Relaxed structures from a DFT study of the CsCl-type RhAl(110) / 3.2 O atoms per nm² / CsCl-type RhAl(110) junction

They can include metastable forms and reference structures, such as a clean host or a free molecule. Learned potentials proposed many of the starting structures, and made any amorphous part.

The stack (Al49O2Rh49), relaxed in r2SCAN under constraints:
100
Lattice="7.296 0 0 2.432 8.5984 0 0 0 33" pbc="T T F"
Rh 3.648 0 6.5
Al 6.08 0.86 6.5
Rh 1.216 1.72 6.5
Al 3.648 2.58 6.5
Rh 6.08 3.439 6.5
Al 1.216 4.299 6.5
Rh 3.648 5.159 6.5
Al 6.08 6.019 6.5
Rh 8.512 6.879 6.5
Al 3.648 7.739 6.5
Rh 0 0 8.606
Al 2.432 0.86 8.606
Rh 4.864 1.72 8.606
Al 7.296 2.58 8.606
Rh 2.432 3.439 8.606
Al 4.864 4.299 8.606
Rh 7.296 5.159 8.606
Al 2.432 6.019 8.606
Rh 4.864 6.879 8.606
Al 7.296 7.739 8.606
Al 6.079 0.858 10.7
Rh 1.235 1.748 10.663
Al 3.646 2.58 10.708
Rh 6.06 3.409 10.668
Al 1.219 4.301 10.701
Rh 3.642 5.165 10.715
Al 6.069 6.02 10.716
Rh 8.509 6.881 10.723
Al 3.659 7.74 10.715
Rh 6.089 8.595 10.714
Rh 7.31 0.058 12.746
Rh 7.27 5.109 12.742
Al 2.398 0.88 12.787
Rh 4.855 1.694 12.817
Al 7.303 2.586 12.812
Rh 2.444 3.458 12.817
Al 4.891 4.277 12.799
Rh 4.87 6.883 12.838
Al 2.395 6.058 12.872
Al 7.347 7.694 12.937
O 2.221 6.174 14.727
Rh 3.372 0.13 14.906
Al 6.063 0.763 14.915
Rh 1.169 1.754 14.897
Al 3.657 2.581 14.923
Rh 6.153 3.405 14.911
Rh 3.924 5.024 14.921
Al 6.248 6.033 14.92
O 7.513 7.539 14.912
Al 1.311 4.527 14.993
Al 3.391 7.618 14.999
Al 7.447 7.611 16.868
Al 2.412 0.893 17.037
Rh 4.869 1.683 17.003
Al 7.317 2.569 17.014
Rh 2.459 3.425 17.009
Al 4.89 4.29 17.045
Rh 4.916 6.896 16.969
Rh 0.026 0.091 17.062
Rh 7.257 5.075 17.068
Al 3.65 7.696 19.043
Al 6.088 0.836 19.107
Al 3.666 2.577 19.102
Al 1.264 4.321 19.072
Rh 3.677 5.147 19.113
Al 6.088 6.016 19.081
Rh 8.522 6.871 19.089
Rh 6.095 8.593 19.096
Rh 1.249 1.738 19.172
Rh 6.092 3.386 19.164
Al 2.46 0.842 21.204
Rh 4.875 1.695 21.223
Al 7.314 2.569 21.227
Rh 2.452 3.438 21.226
Al 4.867 4.299 21.193
Rh 7.311 5.145 21.205
Al 2.448 6.013 21.184
Rh 4.886 6.877 21.203
Al 7.327 7.715 21.177
Rh 2.457 8.584 21.207
Al 6.098 0.849 23.302
Rh 1.234 1.709 23.302
Al 3.666 2.569 23.302
Rh 6.098 3.428 23.302
Al 1.234 4.288 23.302
Rh 3.666 5.148 23.302
Al 6.098 6.008 23.302
Rh 8.53 6.868 23.302
Al 3.666 7.728 23.302
Rh 6.098 8.588 23.302
Al 2.45 0.849 25.408
Rh 4.882 1.709 25.408
Al 7.314 2.569 25.408
Rh 2.45 3.428 25.408
Al 4.882 4.288 25.408
Rh 7.314 5.148 25.408
Al 2.45 6.008 25.408
Rh 4.882 6.868 25.408
Al 7.314 7.728 25.408
Rh 2.45 8.588 25.408

The stack (Al49O2Rh49), relaxed in r2SCAN under constraints:
100
Lattice="7.296 0 0 2.432 8.5984 0 0 0 33" pbc="T T F"
Rh 3.648 0 6.5
Al 6.08 0.86 6.5
Rh 1.216 1.72 6.5
Al 3.648 2.58 6.5
Rh 6.08 3.439 6.5
Al 1.216 4.299 6.5
Rh 3.648 5.159 6.5
Al 6.08 6.019 6.5
Rh 8.512 6.879 6.5
Al 3.648 7.739 6.5
Rh 0 0 8.606
Al 2.432 0.86 8.606
Rh 4.864 1.72 8.606
Al 7.296 2.58 8.606
Rh 2.432 3.439 8.606
Al 4.864 4.299 8.606
Rh 7.296 5.159 8.606
Al 2.432 6.019 8.606
Rh 4.864 6.879 8.606
Al 7.296 7.739 8.606
Rh 3.638 0 10.691
Al 6.067 0.87 10.725
Rh 1.208 1.712 10.699
Al 3.65 2.577 10.722
Rh 6.088 3.445 10.702
Al 1.234 4.288 10.72
Rh 3.649 5.148 10.692
Al 6.079 6.013 10.693
Rh 8.519 6.886 10.683
Al 3.636 7.739 10.709
Rh 4.837 6.839 12.748
Al 2.416 0.896 12.817
Rh 4.876 1.7 12.803
Al 7.303 2.573 12.824
Rh 2.428 3.433 12.807
Al 4.845 4.257 12.849
Rh 7.316 5.192 12.758
Al 2.439 6.001 12.821
Al 7.312 7.734 12.769
Rh 9.717 8.595 12.814
Rh 5.971 8.437 14.705
Rh 1.186 1.694 14.926
Rh 6.181 3.511 14.861
Al 1.267 4.278 14.921
Rh 3.664 5.147 14.924
Al 6.086 5.993 14.906
Rh 8.506 6.903 14.901
Al 3.621 7.701 14.907
Al 5.936 0.998 15.074
O 4.454 0.876 16.241
Al 2.691 1 16.916
Al 4.853 4.108 16.929
Rh 0.145 0.008 17.025
Al 7.245 2.592 17.01
Rh 7.296 5.225 17.033
Al 2.474 6.052 17.004
Rh 4.937 6.883 17.01
Al 7.363 7.847 17.03
Rh 2.378 3.516 17.062
O 5.401 2.478 17.869
Al 6.096 0.978 19.003
Al 3.766 2.595 19.011
Rh 1.281 1.776 19.111
Al 1.327 4.39 19.116
Rh 3.738 5.201 19.124
Al 6.144 6.128 19.121
Rh 8.58 6.97 19.115
Al 3.728 7.792 19.101
Rh 3.679 0.033 19.196
Rh 6.272 3.673 19.327
Rh 0.066 0.07 21.213
Al 2.5 0.925 21.236
Rh 4.947 1.794 21.211
Rh 2.523 3.495 21.22
Al 2.509 6.086 21.225
Al 7.367 7.818 21.24
Al 7.402 2.634 21.255
Al 4.927 4.378 21.272
Rh 7.405 5.269 21.272
Rh 4.909 6.923 21.268
Rh 3.723 0.066 23.336
Al 6.155 0.926 23.336
Rh 1.291 1.786 23.336
Al 3.723 2.645 23.336
Rh 6.155 3.505 23.336
Al 1.291 4.365 23.336
Rh 3.723 5.225 23.336
Al 6.155 6.085 23.336
Rh 8.587 6.945 23.336
Al 3.723 7.804 23.336
Rh 0.075 0.066 25.442
Al 2.507 0.926 25.442
Rh 4.939 1.786 25.442
Al 7.371 2.645 25.442
Rh 2.507 3.505 25.442
Al 4.939 4.365 25.442
Rh 7.371 5.225 25.442
Al 2.507 6.085 25.442
Rh 4.939 6.945 25.442
Al 7.371 7.804 25.442

The stack (Al49O2Rh49), relaxed in r2SCAN under constraints:
100
Lattice="7.296 0 0 2.432 8.5984 0 0 0 33" pbc="T T F"
Rh 3.648 0 6.5
Al 6.08 0.86 6.5
Rh 1.216 1.72 6.5
Al 3.648 2.58 6.5
Rh 6.08 3.439 6.5
Al 1.216 4.299 6.5
Rh 3.648 5.159 6.5
Al 6.08 6.019 6.5
Rh 8.512 6.879 6.5
Al 3.648 7.739 6.5
Rh 0 0 8.606
Al 2.432 0.86 8.606
Rh 4.864 1.72 8.606
Al 7.296 2.58 8.606
Rh 2.432 3.439 8.606
Al 4.864 4.299 8.606
Rh 7.296 5.159 8.606
Al 2.432 6.019 8.606
Rh 4.864 6.879 8.606
Al 7.296 7.739 8.606
Rh 3.66 0.007 10.69
Al 6.072 0.854 10.704
Rh 1.212 1.721 10.699
Al 3.641 2.584 10.711
Rh 6.074 3.436 10.706
Al 1.216 4.296 10.715
Rh 3.652 5.157 10.71
Al 6.091 6.012 10.712
Rh 8.505 6.862 10.701
Al 3.648 7.732 10.69
Al 2.448 0.842 12.77
Rh 4.85 1.722 12.814
Al 7.264 2.591 12.795
Rh 2.417 3.423 12.827
Al 4.868 4.299 12.823
Rh 7.301 5.14 12.833
Al 2.428 6.003 12.82
Rh 4.894 6.908 12.767
Al 7.31 7.719 12.841
Rh 9.704 8.553 12.755
Rh 1.104 1.549 14.699
Rh 3.714 5.178 14.816
Rh 3.631 0.034 14.903
Al 6.052 0.814 14.92
Rh 6.095 3.422 14.924
Al 6.082 6.035 14.937
Rh 8.514 6.851 14.922
Al 3.611 2.632 15.024
Al 3.627 7.668 14.956
Al 1.34 4.306 15.162
O 1.968 2.752 16.159
Rh 0.074 0.034 17.012
Al 2.463 1.024 17.018
Rh 4.964 1.708 17.002
Al 7.408 2.613 17.018
Al 4.662 4.373 17.02
Rh 7.163 5.175 17.019
Rh 4.886 6.982 17.037
Al 7.351 7.724 17.016
O 3.053 4.064 17.956
Al 1.419 4.372 18.838
Al 3.679 2.673 19.046
Rh 3.693 0.112 19.111
Al 6.137 0.917 19.108
Rh 6.138 3.508 19.114
Al 6.18 6.121 19.122
Rh 8.568 6.944 19.137
Al 3.684 7.845 19.108
Rh 1.232 1.76 19.186
Rh 3.827 5.411 19.318
Al 2.491 0.957 21.233
Rh 4.919 1.805 21.215
Al 7.355 2.669 21.22
Rh 2.494 3.533 21.209
Al 4.949 4.378 21.243
Rh 7.371 5.225 21.217
Al 7.364 7.813 21.205
Rh 0.036 0.068 21.271
Al 2.477 6.113 21.254
Rh 4.955 7.011 21.266
Rh 3.709 0.082 23.328
Al 6.141 0.941 23.328
Rh 1.277 1.801 23.328
Al 3.709 2.661 23.328
Rh 6.141 3.521 23.328
Al 1.277 4.381 23.328
Rh 3.709 5.241 23.328
Al 6.141 6.1 23.328
Rh 8.573 6.96 23.328
Al 3.709 7.82 23.328
Rh 0.061 0.082 25.434
Al 2.493 0.941 25.434
Rh 4.925 1.801 25.434
Al 7.357 2.661 25.434
Rh 2.493 3.521 25.434
Al 4.925 4.381 25.434
Rh 7.357 5.241 25.434
Al 2.493 6.1 25.434
Rh 4.925 6.96 25.434
Al 7.357 7.82 25.434

The stack (Al49O2Rh49), relaxed in r2SCAN under constraints:
100
Lattice="7.296 0 0 2.432 8.5984 0 0 0 33" pbc="T T F"
Rh 3.648 0 6.5
Al 6.08 0.86 6.5
Rh 1.216 1.72 6.5
Al 3.648 2.58 6.5
Rh 6.08 3.439 6.5
Al 1.216 4.299 6.5
Rh 3.648 5.159 6.5
Al 6.08 6.019 6.5
Rh 8.512 6.879 6.5
Al 3.648 7.739 6.5
Rh 0 0 8.606
Al 2.432 0.86 8.606
Rh 4.864 1.72 8.606
Al 7.296 2.58 8.606
Rh 2.432 3.439 8.606
Al 4.864 4.299 8.606
Rh 7.296 5.159 8.606
Al 2.432 6.019 8.606
Rh 4.864 6.879 8.606
Al 7.296 7.739 8.606
Al 6.075 0.864 10.719
Rh 1.212 1.73 10.703
Al 3.657 2.57 10.729
Rh 6.091 3.438 10.701
Al 1.225 4.292 10.71
Rh 3.64 5.144 10.692
Al 6.079 6.012 10.69
Rh 8.513 6.883 10.683
Al 3.63 7.742 10.719
Rh 6.072 8.59 10.693
Rh 4.847 6.815 12.747
Rh 7.288 0.001 12.8
Al 2.394 0.876 12.784
Rh 4.837 1.721 12.803
Rh 2.428 3.448 12.825
Al 4.862 4.276 12.81
Rh 7.323 5.172 12.757
Al 2.427 6.028 12.83
Al 7.336 7.741 12.802
Al 7.263 2.549 12.887
Rh 5.964 8.432 14.679
Rh 1.244 1.741 14.93
Rh 6.098 3.562 14.892
Al 1.223 4.324 14.94
Rh 3.656 5.144 14.924
Al 6.105 6.003 14.908
Rh 8.505 6.886 14.947
Al 3.613 7.733 14.88
Al 3.756 2.53 15.021
O 4.072 1.129 16.164
Al 7.421 8.292 16.936
Al 7.183 2.609 16.969
Al 4.881 4.312 17.042
Rh 7.297 5.227 17.048
Al 2.468 6.059 17.018
Rh 4.974 6.9 17.004
Rh 2.732 8.501 17.03
Al 2.513 0.974 17.083
Rh 2.396 3.544 17.075
O 6.061 1.216 17.375
Al 3.704 2.646 19.114
Al 8.523 4.382 19.144
Al 6.127 6.123 19.128
Rh 8.553 6.972 19.115
Rh 3.668 0.046 19.212
Al 6.088 0.989 19.176
Rh 1.279 1.79 19.159
Rh 6.109 3.596 19.221
Rh 3.674 5.223 19.157
Al 3.72 7.775 19.153
Rh 0.031 0.087 21.249
Al 2.456 6.106 21.244
Al 2.461 0.937 21.266
Rh 4.893 1.808 21.262
Al 7.337 2.672 21.254
Rh 2.466 3.525 21.268
Al 4.896 4.388 21.276
Rh 7.349 5.268 21.292
Rh 4.878 6.932 21.292
Al 7.332 7.814 21.257
Rh 3.68 0.083 23.364
Al 6.112 0.943 23.364
Rh 1.248 1.803 23.364
Al 3.68 2.663 23.364
Rh 6.112 3.522 23.364
Al 1.248 4.382 23.364
Rh 3.68 5.242 23.364
Al 6.112 6.102 23.364
Rh 8.544 6.962 23.364
Al 3.68 7.822 23.364
Rh 0.032 0.083 25.47
Al 2.464 0.943 25.47
Rh 4.896 1.803 25.47
Al 7.328 2.663 25.47
Rh 2.464 3.522 25.47
Al 4.896 4.382 25.47
Rh 7.328 5.242 25.47
Al 2.464 6.102 25.47
Rh 4.896 6.962 25.47
Al 7.328 7.822 25.47

The stack (Al49O2Rh49), relaxed in r2SCAN under constraints:
100
Lattice="7.296 0 0 2.432 8.5984 0 0 0 33" pbc="T T F"
Rh 3.648 0 6.5
Al 6.08 0.86 6.5
Rh 1.216 1.72 6.5
Al 3.648 2.58 6.5
Rh 6.08 3.439 6.5
Al 1.216 4.299 6.5
Rh 3.648 5.159 6.5
Al 6.08 6.019 6.5
Rh 8.512 6.879 6.5
Al 3.648 7.739 6.5
Rh 0 0 8.606
Al 2.432 0.86 8.606
Rh 4.864 1.72 8.606
Al 7.296 2.58 8.606
Rh 2.432 3.439 8.606
Al 4.864 4.299 8.606
Rh 7.296 5.159 8.606
Al 2.432 6.019 8.606
Rh 4.864 6.879 8.606
Al 7.296 7.739 8.606
Rh 3.647 0.005 10.712
Al 6.075 0.865 10.717
Rh 1.216 1.716 10.71
Al 3.652 2.574 10.712
Rh 6.083 3.434 10.71
Al 1.226 4.293 10.704
Rh 3.642 5.147 10.688
Al 6.079 6.019 10.682
Rh 8.517 6.89 10.692
Al 3.64 7.741 10.699
Al 2.425 0.863 12.831
Rh 4.866 1.725 12.828
Al 7.317 2.569 12.831
Rh 2.442 3.433 12.807
Al 4.853 4.293 12.805
Rh 7.31 5.19 12.753
Al 2.428 6.018 12.811
Rh 4.84 6.844 12.751
Al 7.296 7.741 12.812
Rh 9.723 8.593 12.812
Rh 6.092 3.482 14.824
Rh 6.094 8.542 14.811
Rh 1.204 1.727 14.907
Al 8.477 4.312 14.877
Rh 3.626 5.127 14.891
Al 6.077 6.019 14.909
Rh 8.528 6.894 14.911
Al 3.712 7.731 14.906
Al 6.051 0.894 15.028
Al 3.679 2.445 15.165
O 5.863 1.049 16.999
Al 7.167 2.538 17.003
O 3.986 2.584 17.004
Rh 2.169 3.568 17.001
Al 4.866 4.253 17.002
Rh 7.242 5.178 17
Al 2.431 6.013 17
Rh 4.915 6.833 17
Al 7.252 7.933 17.002
Rh 2.709 8.453 17.001
Al 3.68 2.449 18.848
Al 6.051 0.894 18.981
Rh 1.205 1.726 19.095
Al 8.478 4.31 19.128
Rh 3.627 5.127 19.106
Al 6.078 6.02 19.093
Rh 8.528 6.895 19.084
Al 3.711 7.733 19.099
Rh 6.093 3.481 19.177
Rh 6.094 8.544 19.189
Al 2.427 0.863 21.183
Rh 4.868 1.724 21.178
Al 7.317 2.567 21.182
Rh 2.443 3.432 21.194
Al 4.855 4.289 21.202
Rh 7.311 5.188 21.237
Al 2.429 6.017 21.193
Rh 4.841 6.844 21.238
Al 7.296 7.742 21.195
Rh 9.723 8.592 21.19
Al 6.081 0.856 23.292
Rh 1.217 1.716 23.292
Al 3.649 2.576 23.292
Rh 6.081 3.436 23.292
Al 1.217 4.296 23.292
Rh 3.649 5.156 23.292
Al 6.081 6.015 23.292
Rh 8.513 6.875 23.292
Al 3.649 7.735 23.292
Rh 6.081 8.595 23.292
Al 2.433 0.856 25.398
Rh 4.865 1.716 25.398
Al 7.297 2.576 25.398
Rh 2.433 3.436 25.398
Al 4.865 4.296 25.398
Rh 7.297 5.156 25.398
Al 2.433 6.015 25.398
Rh 4.865 6.875 25.398
Al 7.297 7.735 25.398
Rh 2.433 8.595 25.398

The stack (Al49O2Rh49), relaxed in r2SCAN under constraints:
100
Lattice="7.296 0 0 2.432 8.5984 0 0 0 33" pbc="T T F"
Rh 3.648 0 6.5
Al 6.08 0.86 6.5
Rh 1.216 1.72 6.5
Al 3.648 2.58 6.5
Rh 6.08 3.439 6.5
Al 1.216 4.299 6.5
Rh 3.648 5.159 6.5
Al 6.08 6.019 6.5
Rh 8.512 6.879 6.5
Al 3.648 7.739 6.5
Rh 0 0 8.606
Al 2.432 0.86 8.606
Rh 4.864 1.72 8.606
Al 7.296 2.58 8.606
Rh 2.432 3.439 8.606
Al 4.864 4.299 8.606
Rh 7.296 5.159 8.606
Al 2.432 6.019 8.606
Rh 4.864 6.879 8.606
Al 7.296 7.739 8.606
Al 6.083 0.856 10.687
Rh 1.216 1.717 10.698
Al 3.64 2.582 10.727
Rh 6.07 3.433 10.707
Al 1.22 4.304 10.696
Rh 3.651 5.145 10.722
Al 6.068 6.022 10.709
Rh 8.529 6.916 10.668
Al 3.66 7.728 10.727
Rh 6.065 8.576 10.67
Rh 4.873 1.646 12.733
Rh 7.331 5.162 12.699
Rh 7.294 0.028 12.798
Al 2.452 0.846 12.807
Al 7.276 2.599 12.845
Rh 2.406 3.453 12.813
Al 2.393 6.068 12.789
Rh 4.839 6.869 12.812
Al 7.264 7.685 12.852
Al 4.968 4.294 12.965
O 4.83 3.873 14.743
Al 6.091 0.908 14.916
Rh 1.268 1.68 14.882
Al 3.666 2.488 14.906
Al 8.306 4.347 14.874
Rh 3.361 5.297 14.905
Rh 8.488 6.959 14.944
Al 3.673 7.737 14.924
Rh 6.116 8.595 14.926
O 6.86 3.969 15.913
Al 5.13 4.267 16.56
Rh 0.042 0.069 17.039
Al 2.48 0.892 17.015
Al 7.366 2.587 16.996
Rh 2.509 3.502 17.03
Rh 4.903 6.884 17.041
Al 7.31 7.799 17.018
Rh 4.894 1.705 17.092
Al 2.506 6.105 17.053
Rh 7.471 5.382 17.265
Al 6.132 0.927 19.149
Rh 1.275 1.767 19.137
Al 3.713 2.639 19.107
Rh 6.14 3.502 19.121
Rh 3.72 5.195 19.138
Al 3.716 7.775 19.116
Rh 3.68 0.036 19.192
Al 1.304 4.344 19.163
Al 6.113 6.083 19.165
Rh 8.593 6.99 19.201
Al 7.343 2.636 21.233
Rh 2.491 3.482 21.247
Al 4.923 4.344 21.24
Al 2.503 6.066 21.238
Rh 0.066 0.063 21.257
Al 2.483 0.91 21.255
Rh 4.914 1.772 21.25
Rh 7.356 5.208 21.251
Rh 4.916 6.919 21.263
Al 7.355 7.793 21.266
Rh 3.703 0.046 23.347
Al 6.135 0.906 23.347
Rh 1.271 1.766 23.347
Al 3.703 2.626 23.347
Rh 6.135 3.486 23.347
Al 1.271 4.346 23.347
Rh 3.703 5.205 23.347
Al 6.135 6.065 23.347
Rh 8.567 6.925 23.347
Al 3.703 7.785 23.347
Rh 0.055 0.046 25.454
Al 2.487 0.906 25.454
Rh 4.919 1.766 25.454
Al 7.351 2.626 25.454
Rh 2.487 3.486 25.454
Al 4.919 4.346 25.454
Rh 7.351 5.205 25.454
Al 2.487 6.065 25.454
Rh 4.919 6.925 25.454
Al 7.351 7.785 25.454

The stack (Al49O2Rh49), relaxed in r2SCAN under constraints:
100
Lattice="7.296 0 0 2.432 8.5984 0 0 0 33" pbc="T T F"
Rh 3.648 0 6.5
Al 6.08 0.86 6.5
Rh 1.216 1.72 6.5
Al 3.648 2.58 6.5
Rh 6.08 3.439 6.5
Al 1.216 4.299 6.5
Rh 3.648 5.159 6.5
Al 6.08 6.019 6.5
Rh 8.512 6.879 6.5
Al 3.648 7.739 6.5
Rh 0 0 8.606
Al 2.432 0.86 8.606
Rh 4.864 1.72 8.606
Al 7.296 2.58 8.606
Rh 2.432 3.439 8.606
Al 4.864 4.299 8.606
Rh 7.296 5.159 8.606
Al 2.432 6.019 8.606
Rh 4.864 6.879 8.606
Al 7.296 7.739 8.606
Al 6.079 0.86 10.716
Rh 1.222 1.728 10.701
Al 3.664 2.573 10.722
Rh 6.08 3.431 10.698
Al 1.216 4.294 10.698
Rh 3.657 5.166 10.689
Al 6.072 6.012 10.707
Rh 8.5 6.874 10.694
Al 3.635 7.745 10.718
Rh 6.072 8.589 10.694
Al 2.441 0.852 12.801
Rh 4.856 1.71 12.805
Al 7.273 2.547 12.846
Rh 2.455 3.475 12.769
Rh 7.269 5.115 12.769
Al 2.442 6.01 12.776
Rh 4.858 6.868 12.806
Al 7.275 7.773 12.806
Rh 2.436 8.578 12.786
Al 4.878 4.271 12.85
Rh 8.396 6.744 14.705
Rh 1.33 1.78 14.814
Al 3.692 2.585 14.935
Rh 3.633 5.198 14.91
Al 6.047 5.973 14.927
Rh 6.055 8.573 14.913
Rh 6.095 3.392 14.962
Al 8.487 4.272 14.95
Al 3.6 7.813 14.971
O 9.243 7.906 16.196
Al 6.86 1.183 16.295
Al 2.304 0.929 17.007
Rh 2.419 3.565 17.044
Al 4.878 4.319 17.025
Rh 7.334 5.227 17.027
Al 2.43 6.201 17.017
Rh 4.92 6.896 17.022
Al 7.362 7.813 16.992
Rh 4.697 1.78 17.084
O 0.498 0.744 17.875
Al 6.116 0.956 19.032
Al 3.584 7.888 19.017
Rh 3.613 0.086 19.135
Al 3.669 2.722 19.145
Al 8.493 4.437 19.113
Rh 3.632 5.303 19.126
Al 6.079 6.105 19.12
Rh 6.073 3.543 19.164
Rh 8.468 6.955 19.204
Rh 1.31 1.999 19.311
Rh 7.286 0.114 21.222
Rh 4.86 1.811 21.239
Al 4.86 4.406 21.224
Al 2.42 6.136 21.248
Rh 4.842 6.989 21.231
Al 7.277 7.843 21.244
Al 2.434 0.963 21.252
Al 7.274 2.699 21.271
Rh 2.449 3.588 21.279
Rh 7.263 5.25 21.285
Rh 3.634 0.105 23.345
Al 6.066 0.965 23.345
Rh 1.202 1.825 23.345
Al 3.634 2.685 23.345
Rh 6.066 3.545 23.345
Al 8.498 4.404 23.345
Rh 3.634 5.264 23.345
Al 6.066 6.124 23.345
Rh 8.498 6.984 23.345
Al 3.634 7.844 23.345
Rh 7.282 0.105 25.451
Al 2.418 0.965 25.451
Rh 4.85 1.825 25.451
Al 7.282 2.685 25.451
Rh 2.418 3.545 25.451
Al 4.85 4.404 25.451
Rh 7.282 5.264 25.451
Al 2.418 6.124 25.451
Rh 4.85 6.984 25.451
Al 7.282 7.844 25.451

The stack (Al49O2Rh49), relaxed in r2SCAN under constraints:
100
Lattice="7.296 0 0 2.432 8.5984 0 0 0 33" pbc="T T F"
Rh 3.648 0 6.5
Al 6.08 0.86 6.5
Rh 1.216 1.72 6.5
Al 3.648 2.58 6.5
Rh 6.08 3.439 6.5
Al 1.216 4.299 6.5
Rh 3.648 5.159 6.5
Al 6.08 6.019 6.5
Rh 8.512 6.879 6.5
Al 3.648 7.739 6.5
Rh 0 0 8.606
Al 2.432 0.86 8.606
Rh 4.864 1.72 8.606
Al 7.296 2.58 8.606
Rh 2.432 3.439 8.606
Al 4.864 4.299 8.606
Rh 7.296 5.159 8.606
Al 2.432 6.019 8.606
Rh 4.864 6.879 8.606
Al 7.296 7.739 8.606
Rh 3.644 0 10.733
Al 6.098 0.86 10.727
Rh 1.231 1.715 10.716
Al 3.64 2.56 10.72
Rh 6.095 3.46 10.665
Al 1.215 4.288 10.711
Rh 3.604 5.12 10.658
Al 6.082 6.015 10.67
Rh 8.502 6.879 10.709
Al 3.629 7.757 10.696
Rh 4.746 6.706 12.605
Rh 0.047 0.034 12.83
Rh 4.905 1.773 12.77
Al 7.288 2.6 12.791
Rh 2.419 3.411 12.827
Al 4.838 4.269 12.806
Rh 7.282 5.16 12.792
Al 2.406 6.019 12.842
Al 7.39 7.78 12.853
Al 2.598 0.662 13.286
O 5.918 7.737 13.934
Al 6.063 0.9 14.931
Rh 0.993 1.959 14.947
Rh 6.051 3.544 14.93
Al 8.518 4.418 14.921
Rh 3.689 5.181 14.916
Al 3.713 2.664 14.952
Al 6.073 6.232 14.962
Rh 8.633 6.935 14.961
O 2.834 1.069 15.105
Al 2.496 0.818 16.885
Rh 0.034 0.094 17.047
Al 4.875 4.373 17.036
Rh 7.329 5.249 17.045
Al 2.518 6.119 17.003
Al 7.332 7.831 16.992
Rh 4.941 1.817 17.115
Al 7.301 2.681 17.076
Rh 2.432 3.524 17.063
Rh 4.926 6.897 17.14
Rh 3.692 0.084 19.14
Al 6.143 0.928 19.131
Rh 1.267 1.792 19.144
Al 3.678 2.657 19.13
Al 1.249 4.381 19.144
Rh 8.548 6.948 19.149
Al 3.679 7.817 19.123
Rh 6.128 3.549 19.19
Rh 3.662 5.212 19.199
Al 6.114 6.098 19.152
Rh 0.039 0.077 21.247
Rh 4.906 1.797 21.244
Rh 4.901 6.964 21.248
Al 7.333 7.821 21.247
Al 2.474 0.935 21.25
Al 7.342 2.654 21.253
Rh 2.465 3.504 21.265
Al 4.9 4.379 21.271
Rh 7.339 5.245 21.265
Al 2.465 6.098 21.262
Rh 3.687 0.078 23.353
Al 6.119 0.938 23.353
Rh 1.255 1.798 23.353
Al 3.687 2.658 23.353
Rh 6.119 3.518 23.353
Al 1.255 4.378 23.353
Rh 3.687 5.237 23.353
Al 6.119 6.097 23.353
Rh 8.551 6.957 23.353
Al 3.687 7.817 23.353
Rh 0.039 0.078 25.459
Al 2.471 0.938 25.459
Rh 4.903 1.798 25.459
Al 7.335 2.658 25.459
Rh 2.471 3.518 25.459
Al 4.903 4.378 25.459
Rh 7.335 5.237 25.459
Al 2.471 6.097 25.459
Rh 4.903 6.957 25.459
Al 7.335 7.817 25.459

The stack (Al49O2Rh49), relaxed in r2SCAN under constraints:
100
Lattice="7.296 0 0 2.432 8.5984 0 0 0 33" pbc="T T F"
Rh 3.648 0 6.5
Al 6.08 0.86 6.5
Rh 1.216 1.72 6.5
Al 3.648 2.58 6.5
Rh 6.08 3.439 6.5
Al 1.216 4.299 6.5
Rh 3.648 5.159 6.5
Al 6.08 6.019 6.5
Rh 8.512 6.879 6.5
Al 3.648 7.739 6.5
Rh 0 0 8.606
Al 2.432 0.86 8.606
Rh 4.864 1.72 8.606
Al 7.296 2.58 8.606
Rh 2.432 3.439 8.606
Al 4.864 4.299 8.606
Rh 7.296 5.159 8.606
Al 2.432 6.019 8.606
Rh 4.864 6.879 8.606
Al 7.296 7.739 8.606
Al 6.077 0.856 10.695
Rh 1.224 1.728 10.696
Al 3.639 2.576 10.705
Rh 6.08 3.442 10.705
Al 8.508 4.302 10.711
Rh 3.643 5.16 10.703
Al 6.082 6.018 10.715
Rh 8.512 6.877 10.709
Al 3.656 7.736 10.706
Rh 6.072 8.584 10.704
Rh 0.024 0.014 12.766
Al 2.435 0.855 12.844
Rh 4.835 1.681 12.759
Al 7.322 2.557 12.798
Rh 2.421 3.452 12.819
Al 4.831 4.31 12.786
Rh 7.289 5.15 12.833
Al 2.436 6.021 12.819
Rh 4.867 6.868 12.828
Al 7.285 7.736 12.836
Rh 5.944 3.281 14.705
Al 6.082 0.823 14.931
Rh 1.19 1.748 14.91
Rh 3.66 5.161 14.916
Rh 8.568 6.911 14.853
Rh 6.1 8.573 14.934
Al 3.587 2.521 14.959
Al 6.149 5.987 15.047
Al 3.672 7.784 14.961
Al 8.456 4.341 15.052
O 6.804 4.485 16.163
Rh 7.294 0.04 17.031
Rh 4.929 1.771 17.012
Al 7.327 2.694 17.016
Rh 2.52 3.453 17.024
Al 4.996 4.391 17.025
Al 2.364 6.019 17.02
Rh 4.84 6.958 17.02
Al 7.329 7.712 17.028
O 7.848 5.926 17.876
Al 8.506 4.425 19.003
Al 6.202 6.068 19
Rh 3.739 0.065 19.126
Al 6.143 0.99 19.117
Rh 1.263 1.837 19.103
Al 3.69 2.628 19.091
Rh 3.7 5.25 19.125
Al 3.775 7.889 19.091
Rh 6.09 3.5 19.187
Rh 8.713 7.125 19.332
Al 2.494 0.956 21.206
Al 7.372 2.674 21.214
Rh 2.493 3.539 21.216
Al 4.925 4.389 21.233
Rh 7.368 5.257 21.211
Rh 4.941 6.958 21.223
Al 7.337 7.85 21.249
Rh 0.095 0.129 21.276
Rh 4.905 1.798 21.27
Al 2.528 6.101 21.264
Rh 3.714 0.092 23.332
Al 6.146 0.952 23.332
Rh 1.282 1.812 23.332
Al 3.714 2.672 23.332
Rh 6.146 3.531 23.332
Al 1.282 4.391 23.332
Rh 3.714 5.251 23.332
Al 6.146 6.111 23.332
Rh 8.578 6.971 23.332
Al 3.714 7.831 23.332
Rh 0.066 0.092 25.439
Al 2.498 0.952 25.439
Rh 4.93 1.812 25.439
Al 7.362 2.672 25.439
Rh 2.498 3.531 25.439
Al 4.93 4.391 25.439
Rh 7.362 5.251 25.439
Al 2.498 6.111 25.439
Rh 4.93 6.971 25.439
Al 7.362 7.831 25.439
